Relaxed surfaces of CsLaRu4As4 (P4/mmm)

Miller indices refer to the conventional cell with roughly a = 4.2 Å, c = 12.2 Å. A slab's termination, or an adsorbate's site, needn't be the most stable one. Unless it was free, the lattice is the bulk crystal's, which may come from another functional.

A (001) slab with Cs beyond the crystal's formula (4 As, 2 Cs, 1 La and 4 Ru atoms), relaxed in PBEsol:
11
Lattice="4.1584 0 0 0 4.1584 0 0 0 28.5943" pbc="T T F"
Cs 0 0 8.468
As 2.079 2.079 10.4
Ru 2.079 0 11.69
Ru 0 2.079 11.69
As 0 0 12.857
La 2.079 2.079 14.297
As 0 0 15.738
Ru 2.079 0 16.904
Ru 0 2.079 16.904
As 2.079 2.079 18.194
Cs 0 0 20.127

A (001) slab (8 As, 2 Cs, 2 La and 8 Ru atoms), relaxed in PBEsol:
20
Lattice="5.8808 0 0 0 5.8808 0 0 0 28.5943" pbc="T T F"
Cs 0 0 8.494
As 2.94 0 10.433
As 0 2.94 10.433
Ru 1.475 1.475 11.696
Ru 4.406 1.475 11.696
Ru 1.475 4.406 11.696
Ru 4.406 4.406 11.696
As 0 0 12.856
As 2.94 2.94 12.866
La 2.94 0 14.297
La 0 2.94 14.297
As 0 0 15.728
As 2.94 2.94 15.738
Ru 1.466 1.466 16.898
Ru 4.415 1.466 16.898
Ru 1.466 4.415 16.898
Ru 4.415 4.415 16.898
As 2.94 0 18.162
As 0 2.94 18.162
Cs 2.94 2.94 20.101
